Relaxed crystal structures

Mg2Ta2Ru3 (I4/mmm), relaxed in r2SCAN:
{"group": "I4/mmm", "cell": {"a": 3.15, "c": 23.13}, "sites": [["Ru", "2a", 0, 0, 0], ["Ru", "4e", 0, 0, 0.1312], ["Ta", "4e", 0, 0, 0.4286], ["Mg", "4e", 0, 0, 0.2953]]}

Mg2Ta2W4Ru3 (I4/mmm), relaxed in r2SCAN:
{"group": "I4/mmm", "cell": {"a": 3.157, "c": 35.881}, "sites": [["Ru", "2a", 0, 0, 0], ["Ru", "4e", 0, 0, 0.1735], ["W", "4e", 0, 0, 0.0865], ["W", "4e", 0, 0, 0.4548], ["Ta", "4e", 0, 0, 0.3655], ["Mg", "4e", 0, 0, 0.2793]]}
